Relaxed structures from a DFT study of HBr adsorbed on α-cristobalite SiO2(101) with 2.4 OSiMe3 and 2.4 OH per nm²

They can include metastable forms and reference structures, such as a clean host or a free molecule. Learned potentials proposed many of the starting structures, and made any amorphous part.

A slab (BrC12H49O64Si36), relaxed in r2SCAN+rVV10 with the first 40 atoms held:
162
Lattice="12.8567 0 0 -2.0524 12.6918 0 0 0 29" pbc="T T F"
H 7.08 2.814 5
H 3.353 5.987 5
H -0.375 9.16 5
H 8.755 12.333 5
H 1.73 0.184 5.474
H 10.859 3.357 5.474
H 7.132 6.53 5.474
H 3.405 9.703 5.474
O 5.86 1.102 6.332
O 2.133 4.275 6.332
O 11.262 7.448 6.332
O 7.535 10.621 6.332
Si 6.589 2.542 6.355
Si 2.862 5.715 6.355
Si -0.866 8.888 6.355
Si 8.264 12.061 6.355
Si 2.254 0.294 6.843
O 9.267 0.518 6.773
Si 11.383 3.467 6.843
O 5.539 3.691 6.773
Si 7.656 6.64 6.843
O 1.812 6.864 6.773
Si 3.929 9.813 6.843
O 10.941 10.037 6.773
O 0 2.816 6.898
O 9.129 5.989 6.898
O 5.402 9.162 6.898
O 1.675 12.335 6.898
Si 5.232 0.017 7.345
O 2.383 1.84 7.29
Si 1.505 3.19 7.345
O 11.512 5.013 7.29
Si 10.634 6.363 7.345
O 7.785 8.186 7.29
Si 6.907 9.536 7.345
O 4.058 11.358 7.29
O 7.806 2.577 7.414
O 4.078 5.75 7.414
O 0.351 8.923 7.414
O 9.48 12.096 7.414
Si 9.104 1.723 7.833
Si 5.377 4.892 7.847
Si 1.649 8.068 7.838
O 10.411 2.671 7.867
O 6.681 5.845 7.865
O 2.956 9.016 7.865
Si 10.779 11.233 7.851
O -0.777 12.194 7.867
O 5.262 0.626 8.841
O 1.523 3.812 8.845
O 10.676 7.005 8.827
O 6.939 10.157 8.844
O 8.885 1.125 9.31
O 5.187 4.296 9.334
O 1.431 7.466 9.314
O 10.599 10.62 9.335
O 9.601 5.088 10.224
O 5.84 8.254 10.25
Si 4.818 0.215 10.341
O 0.473 1.932 10.313
Si 10.24 6.572 10.318
Si 6.49 9.731 10.337
O 2.089 11.441 10.289
Si 1.123 3.413 10.359
O 11.091 0.589 10.668
O 7.377 3.769 10.741
O 3.631 6.902 10.671
Si 9.592 1.179 10.754
Si 5.87 4.342 10.799
Si 2.147 7.527 10.758
O -0.114 10.075 10.832
Si -1.619 10.658 10.822
O 3.734 1.277 10.885
O 9.128 7.593 10.887
O 5.389 10.759 10.923
O 0.02 4.423 10.974
O 6.104 0.268 11.314
Si 12.56 0.882 11.261
O 9.697 2.689 11.324
O 2.407 3.473 11.331
Si 8.875 4.08 11.264
O 11.518 6.628 11.297
Si 5.098 7.234 11.264
O 2.258 9.043 11.308
O 7.744 9.766 11.35
Si 1.391 10.413 11.332
O 5.943 5.861 11.364
O -1.537 12.19 11.351
O 8.719 0.267 11.742
O 4.995 3.433 11.796
O 1.267 6.641 11.768
O 10.32 9.775 11.809
Si 5.305 12.09 11.845
Si 3.636 2.558 11.863
Si -0.091 5.773 11.866
Si 8.981 8.87 11.878
O 12.497 1.423 12.808
O 8.921 4.679 12.768
O 5.037 7.832 12.771
O 1.458 10.989 12.839
H 4.64 8.699 12.904
H 12.165 2.306 13.002
H 8.454 5.5 12.95
H 0.702 11.439 13.236
O 3.381 2.08 13.372
O -0.305 5.426 13.421
O 8.722 8.346 13.367
O 5.135 11.707 13.395
H -0.029 8.535 13.476
H 7.659 2.148 13.609
H 11.139 8.218 13.878
H 0.22 0.253 13.999
H 5.975 1.752 13.956
H 3.909 5.05 14.153
H 9.878 0.381 14.259
H 6.84 6.056 14.338
C -0.697 8.152 14.252
H 6.381 9.878 14.3
C 6.99 1.706 14.352
H 0.952 3.684 14.433
H 2.236 6.903 14.5
H 5.286 4.074 14.661
Si -0.176 6.439 14.75
Si 5.448 12.647 14.744
Br -1.308 11.849 14.797
Si 3.224 2.764 14.881
C 4.248 4.322 14.894
Si 8.065 8.134 14.875
H 8.416 5.638 15.055
C 7.587 6.346 15.084
H -0.611 8.828 15.106
C 6.533 9.163 15.107
C 7.278 12.659 15.11
H 0.89 2.104 15.238
H 7.04 2.34 15.242
C 1.415 3.06 15.198
H 5.646 8.529 15.16
C 1.589 6.584 15.321
H 7.691 11.674 15.325
H 10.566 5.616 15.73
H 1.997 5.666 15.737
H 3.395 11.833 15.821
H 4.231 4.812 15.87
H 3.376 0.584 16.022
H 9.532 0.608 15.973
H 6.606 9.723 16.041
H 9.638 9.681 15.986
C 11.606 5.665 16.055
H 7.103 6.236 16.059
H 1.643 7.356 16.095
C 4.443 11.903 16.118
H 4.912 1.451 16.152
C 3.83 1.567 16.163
H 1.272 3.547 16.166
H 10.204 8.018 16.159
C 9.317 8.649 16.151
H 11.937 4.644 16.256
H 4.787 10.896 16.354
H 11.642 6.22 16.996
H 4.496 12.501 17.031
H 8.858 8.596 17.142
H 3.542 1.922 17.156

A slab (BrC12H49O64Si36), relaxed in r2SCAN+rVV10 with the first 40 atoms held:
162
Lattice="12.8567 0 0 -2.0524 12.6918 0 0 0 29" pbc="T T F"
H 7.08 2.814 5
H 3.353 5.987 5
H -0.375 9.16 5
H 8.755 12.333 5
H 1.73 0.184 5.474
H 10.859 3.357 5.474
H 7.132 6.53 5.474
H 3.405 9.703 5.474
O 5.86 1.102 6.332
O 2.133 4.275 6.332
O 11.262 7.448 6.332
O 7.535 10.621 6.332
Si 6.589 2.542 6.355
Si 2.862 5.715 6.355
Si -0.866 8.888 6.355
Si 8.264 12.061 6.355
Si 2.254 0.294 6.843
O 9.267 0.518 6.773
Si 11.383 3.467 6.843
O 5.539 3.691 6.773
Si 7.656 6.64 6.843
O 1.812 6.864 6.773
Si 3.929 9.813 6.843
O 10.941 10.037 6.773
O 0 2.816 6.898
O 9.129 5.989 6.898
O 5.402 9.162 6.898
O 1.675 12.335 6.898
Si 5.232 0.017 7.345
O 2.383 1.84 7.29
Si 1.505 3.19 7.345
O 11.512 5.013 7.29
Si 10.634 6.363 7.345
O 7.785 8.186 7.29
Si 6.907 9.536 7.345
O 4.058 11.358 7.29
O 7.806 2.577 7.414
O 4.078 5.75 7.414
O 0.351 8.923 7.414
O 9.48 12.096 7.414
Si 9.104 1.725 7.829
Si 1.649 8.067 7.842
O 10.412 2.671 7.866
Si 5.375 4.889 7.85
O 6.68 5.843 7.866
O 2.955 9.018 7.867
Si 10.776 11.236 7.853
O -0.772 12.186 7.866
O 5.308 0.631 8.834
O 1.56 3.811 8.838
O 10.679 6.991 8.834
O 6.904 10.135 8.859
O 8.871 1.132 9.301
O 5.17 4.288 9.336
O 1.428 7.486 9.329
O 10.562 10.658 9.348
O 0.405 1.924 10.226
O 9.455 5.135 10.195
O 2.025 11.476 10.231
Si 4.787 0.243 10.305
Si 1.064 3.398 10.316
Si 10.167 6.584 10.311
O 5.754 8.292 10.313
Si 6.435 9.757 10.365
O 11.04 0.589 10.704
Si 9.558 1.217 10.753
O 3.689 1.33 10.76
O 7.297 3.742 10.828
Si 5.802 4.352 10.824
O -0.047 4.451 10.827
O 3.552 6.939 10.806
Si 2.061 7.545 10.81
O 9.092 7.666 10.832
O -0.178 10.126 10.83
Si -1.683 10.719 10.844
O 5.357 10.822 10.936
Si 12.511 0.94 11.275
O 9.677 2.741 11.286
Si 8.812 4.106 11.27
O 5.898 5.88 11.348
Si 5.045 7.256 11.339
Si 1.33 10.461 11.276
O 5.993 0.262 11.372
O 2.287 3.444 11.37
O 11.401 6.577 11.35
O 2.143 9.072 11.363
O 7.688 9.791 11.384
O -1.585 12.24 11.394
O 8.63 0.358 11.733
Si 3.553 2.544 11.822
O 4.875 3.477 11.817
Si -0.175 5.715 11.83
O 1.14 6.657 11.782
O 10.269 9.826 11.834
Si 8.942 8.897 11.876
Si 5.251 12.14 11.873
O 12.471 1.601 12.752
O 8.914 4.717 12.768
O 1.398 11.112 12.785
H 12.155 2.505 12.854
O 5.076 7.81 12.855
H 1.207 12.049 12.918
H 8.384 5.49 12.984
H 4.379 8.371 13.222
O 3.32 1.877 13.262
O -0.345 5.173 13.334
O 8.72 8.319 13.353
O 5.134 11.831 13.448
H 7.733 2.286 13.487
H -0.013 8.184 13.731
H 11.11 7.925 13.96
H 2.18 10.23 13.998
H 8.024 11.933 14.049
H 10.075 0.994 14.129
H 6.149 1.866 14.126
H 6.588 6.181 14.055
H 6.163 9.697 14.196
C 7.218 1.844 14.342
C -0.767 7.785 14.416
C 9.693 0.093 14.613
Si 7.82 0.108 14.667
H 0.883 3.132 14.711
H 3.787 4.487 14.782
Si -0.379 6.003 14.788
Si 7.98 8.108 14.826
Si 3.129 2.113 14.898
H 2.073 6.226 14.894
C 7.233 6.399 14.91
Br 2.797 9.274 14.918
H 0.768 1.407 15.032
H 7.977 5.608 15.02
C 6.702 9.419 15.099
H 7.407 2.493 15.202
H 5.168 3.497 15.242
H 4.735 0.262 15.286
C 1.323 2.312 15.281
H 10.231 5.122 15.32
H -0.723 8.391 15.323
C 4.095 3.629 15.384
H 7.18 10.313 15.5
H 1.017 12.412 15.499
H 10.122 0.05 15.617
C 1.294 5.926 15.598
C 3.76 0.548 15.684
C 11.207 5.107 15.809
H 6.592 6.35 15.795
H 5.964 9.087 15.834
H 11.505 4.06 15.913
H 1.536 4.936 15.98
H 9.772 9.244 16.096
H 9.984 7.492 16.192
C 9.245 8.291 16.179
H 4.324 11.438 16.164
H 1.179 2.521 16.345
C 5.116 12.175 16.304
H 3.92 3.888 16.431
H 1.327 6.629 16.434
H 3.862 0.646 16.767
H 11.103 5.524 16.813
H 6.759 0.308 16.891
H 5.902 11.705 16.896
H 8.726 8.283 17.142

A slab (BrC12H49O64Si36), relaxed in r2SCAN+rVV10 with the first 40 atoms held:
162
Lattice="12.8567 0 0 -2.0524 12.6918 0 0 0 29" pbc="T T F"
H 7.08 2.814 5
H 3.353 5.987 5
H -0.375 9.16 5
H 8.755 12.333 5
H 1.73 0.184 5.474
H 10.859 3.357 5.474
H 7.132 6.53 5.474
H 3.405 9.703 5.474
O 5.86 1.102 6.332
O 2.133 4.275 6.332
O 11.262 7.448 6.332
O 7.535 10.621 6.332
Si 6.589 2.542 6.355
Si 2.862 5.715 6.355
Si -0.866 8.888 6.355
Si 8.264 12.061 6.355
Si 2.254 0.294 6.843
O 9.267 0.518 6.773
Si 11.383 3.467 6.843
O 5.539 3.691 6.773
Si 7.656 6.64 6.843
O 1.812 6.864 6.773
Si 3.929 9.813 6.843
O 10.941 10.037 6.773
O 0 2.816 6.898
O 9.129 5.989 6.898
O 5.402 9.162 6.898
O 1.675 12.335 6.898
Si 5.232 0.017 7.345
O 2.383 1.84 7.29
Si 1.505 3.19 7.345
O 11.512 5.013 7.29
Si 10.634 6.363 7.345
O 7.785 8.186 7.29
Si 6.907 9.536 7.345
O 4.058 11.358 7.29
O 7.806 2.577 7.414
O 4.078 5.75 7.414
O 0.351 8.923 7.414
O 9.48 12.096 7.414
Si 9.103 1.723 7.833
Si 5.376 4.891 7.847
Si 1.648 8.069 7.842
O 10.411 2.67 7.866
O 6.681 5.845 7.866
O 2.957 9.016 7.866
Si 10.777 11.234 7.854
O -0.773 12.187 7.865
O 5.281 0.628 8.839
O 1.544 3.802 8.847
O 10.678 7.001 8.829
O 6.929 10.148 8.849
O 8.869 1.124 9.306
O 5.179 4.296 9.334
O 1.429 7.499 9.334
O 10.575 10.637 9.342
O 9.588 5.068 10.195
Si 4.847 0.188 10.325
O 0.497 1.872 10.264
Si 1.125 3.358 10.344
Si 10.238 6.546 10.313
O 5.86 8.232 10.267
Si 6.504 9.712 10.347
O 2.133 11.403 10.272
O 11.093 0.584 10.624
Si 9.599 1.168 10.741
O 3.614 6.956 10.705
O 7.363 3.771 10.752
Si 5.851 4.327 10.805
Si 2.111 7.528 10.795
O -0.127 10.103 10.783
Si -1.64 10.672 10.828
O 3.732 1.21 10.884
O 0.011 4.367 10.939
O 9.131 7.564 10.896
O 5.4 10.728 10.957
O 6.114 0.241 11.318
Si 12.544 0.892 11.272
O 9.685 2.679 11.318
O 2.397 3.412 11.338
Si 8.871 4.071 11.253
O 11.515 6.574 11.297
Si 5.093 7.236 11.289
O 7.767 9.752 11.346
Si 1.362 10.429 11.312
O 5.894 5.838 11.392
O 2.16 9.027 11.42
O -1.573 12.184 11.399
O 8.735 0.248 11.732
O 4.984 3.385 11.781
O 1.254 6.578 11.765
O 10.341 9.739 11.809
Si 3.631 2.502 11.854
Si -0.101 5.701 11.852
Si 8.995 8.845 11.882
Si 5.325 12.076 11.856
O 12.434 1.533 12.754
H 12.079 2.423 12.847
O 8.94 4.688 12.75
O 5.063 7.838 12.796
O 1.333 11.105 12.802
H 8.455 5.499 12.932
H 4.684 8.711 12.935
H 1.311 12.069 12.857
O 3.406 1.958 13.349
O -0.315 5.297 13.391
O 8.727 8.324 13.37
O 5.149 11.732 13.416
H 7.71 2.186 13.598
H -0.041 8.361 13.577
H 11.101 8.061 13.87
H 6.034 1.783 13.971
H 3.772 4.947 14.12
H -0.235 11.088 14.094
H 9.949 0.506 14.215
H 6.708 6.081 14.166
C -0.761 7.972 14.304
H 6.402 9.87 14.253
C 7.056 1.741 14.352
H 0.912 3.543 14.419
H 5.191 4.04 14.644
H 2.138 6.713 14.726
Si 5.535 12.687 14.74
Si -0.285 6.239 14.772
Si 3.18 2.642 14.861
C 4.14 4.24 14.868
Si 8.02 8.073 14.851
C 9.428 0.002 15.033
H 0.863 1.881 15.008
H 8.198 5.558 14.993
C 7.413 6.315 14.968
Br -1.236 11.599 14.986
C 1.357 2.847 15.129
C 6.57 9.21 15.103
H 7.805 11.697 15.133
H 7.114 2.377 15.24
H -0.721 8.627 15.177
H 5.654 8.639 15.266
H 10.401 5.346 15.543
C 1.432 6.354 15.479
H 4.095 4.739 15.839
H 1.808 5.415 15.878
C 11.413 5.386 15.949
H 6.852 6.222 15.903
H 3.537 11.847 15.914
H 3.421 0.473 16.017
H 9.653 0.554 15.951
H 6.739 9.834 15.981
H 4.927 1.401 16.119
C 3.842 1.474 16.141
H 1.154 3.209 16.141
H 11.746 4.356 16.101
H 9.685 9.429 16.074
H 10.101 7.719 16.183
C 9.271 8.423 16.18
C 4.59 11.968 16.171
H 1.425 7.086 16.293
H 4.976 10.988 16.449
H 11.374 5.873 16.926
H 3.552 1.826 17.136
H 4.647 12.614 17.051
H 8.778 8.364 17.155

A slab (BrC12H49O64Si36), relaxed in r2SCAN+rVV10 with the first 40 atoms held:
162
Lattice="12.8567 0 0 -2.0524 12.6918 0 0 0 29" pbc="T T F"
H 7.08 2.814 5
H 3.353 5.987 5
H -0.375 9.16 5
H 8.755 12.333 5
H 1.73 0.184 5.474
H 10.859 3.357 5.474
H 7.132 6.53 5.474
H 3.405 9.703 5.474
O 5.86 1.102 6.332
O 2.133 4.275 6.332
O 11.262 7.448 6.332
O 7.535 10.621 6.332
Si 6.589 2.542 6.355
Si 2.862 5.715 6.355
Si -0.866 8.888 6.355
Si 8.264 12.061 6.355
Si 2.254 0.294 6.843
O 9.267 0.518 6.773
Si 11.383 3.467 6.843
O 5.539 3.691 6.773
Si 7.656 6.64 6.843
O 1.812 6.864 6.773
Si 3.929 9.813 6.843
O 10.941 10.037 6.773
O 0 2.816 6.898
O 9.129 5.989 6.898
O 5.402 9.162 6.898
O 1.675 12.335 6.898
Si 5.232 0.017 7.345
O 2.383 1.84 7.29
Si 1.505 3.19 7.345
O 11.512 5.013 7.29
Si 10.634 6.363 7.345
O 7.785 8.186 7.29
Si 6.907 9.536 7.345
O 4.058 11.358 7.29
O 7.806 2.577 7.414
O 4.078 5.75 7.414
O 0.351 8.923 7.414
O 9.48 12.096 7.414
Si 9.103 1.722 7.833
Si 5.377 4.891 7.848
Si 1.648 8.068 7.839
O 10.41 2.671 7.866
O 6.681 5.846 7.866
O 2.957 9.016 7.866
Si 10.777 11.234 7.853
O -0.774 12.189 7.866
O 5.278 0.626 8.84
O 1.537 3.814 8.843
O 10.675 7.003 8.829
O 6.937 10.15 8.848
O 8.873 1.12 9.305
O 5.188 4.295 9.336
O 1.427 7.481 9.322
O 10.582 10.634 9.341
O 9.563 5.1 10.215
Si 4.82 0.209 10.33
O 0.457 1.911 10.26
Si 1.107 3.388 10.342
Si 10.225 6.573 10.317
O 5.838 8.257 10.267
Si 6.492 9.733 10.345
O 2.088 11.435 10.273
O 11.081 0.569 10.648
Si 9.592 1.174 10.744
O 3.616 6.926 10.693
O 7.359 3.763 10.776
Si 5.853 4.339 10.809
Si 2.124 7.532 10.774
O -0.128 10.096 10.809
Si -1.631 10.687 10.826
O 3.723 1.266 10.857
O 0.002 4.412 10.934
O 9.128 7.609 10.889
O 5.392 10.765 10.929
O 6.087 0.259 11.327
Si 12.539 0.904 11.266
O 9.703 2.693 11.295
O 2.373 3.443 11.342
Si 8.87 4.076 11.262
O 11.498 6.61 11.306
Si 5.088 7.24 11.279
Si 1.373 10.425 11.321
O 5.919 5.858 11.375
O 2.212 9.041 11.356
O 7.744 9.772 11.361
O -1.547 12.211 11.366
O 8.705 0.286 11.743
Si 3.615 2.536 11.849
O 4.963 3.43 11.795
Si -0.106 5.744 11.847
O 1.245 6.625 11.769
O 10.327 9.786 11.823
Si 8.986 8.881 11.885
Si 5.302 12.095 11.851
O 12.441 1.541 12.755
H 12.052 2.417 12.842
O 8.952 4.667 12.769
O 5.04 7.835 12.789
O 1.409 11.008 12.834
H 4.644 8.701 12.924
H 8.469 5.473 12.97
H 0.937 11.822 13.039
O 3.382 2.001 13.345
O -0.318 5.357 13.394
O 8.742 8.356 13.379
O 5.139 11.717 13.405
H 7.652 2.172 13.642
H 0 8.476 13.635
H 11.139 8.131 13.933
H 5.971 1.745 13.967
H 3.862 4.937 14.226
H 6.756 6.061 14.173
H 9.898 0.439 14.259
C -0.712 8.047 14.346
H 6.385 9.882 14.268
C 6.984 1.71 14.373
H 0.927 3.602 14.413
H -1.267 10.366 14.457
H 2.202 6.752 14.606
H 5.23 3.962 14.757
Si -0.219 6.298 14.767
Br -1.547 11.72 14.814
Si 5.47 12.657 14.75
Si 3.168 2.634 14.87
Si 8.018 8.092 14.85
H 0.819 1.956 15.024
C 4.183 4.196 14.961
H 8.257 5.581 15.007
C 7.455 6.319 14.974
C 1.351 2.903 15.135
C 6.537 9.189 15.095
C 7.302 12.688 15.097
H 5.628 8.595 15.201
H 7.014 2.333 15.272
H -0.656 8.633 15.269
H 7.732 11.704 15.286
C 1.527 6.415 15.397
H 10.486 5.446 15.625
H 1.911 5.48 15.797
H 3.455 11.765 15.85
H 3.314 0.412 15.937
H 4.129 4.664 15.947
H 6.893 6.218 15.908
H 9.55 0.617 15.977
C 11.511 5.484 15.999
H 6.666 9.778 16.004
H 4.841 1.286 16.114
C 3.759 1.394 16.117
H 1.16 3.284 16.141
H 9.59 9.502 16.146
C 4.496 11.903 16.144
H 11.836 4.455 16.171
H 1.562 7.161 16.196
H 10.118 7.815 16.177
C 9.246 8.466 16.198
H 4.894 10.927 16.419
H 11.507 6.001 16.961
H 4.513 12.536 17.035
H 3.458 1.71 17.119
H 8.754 8.33 17.165
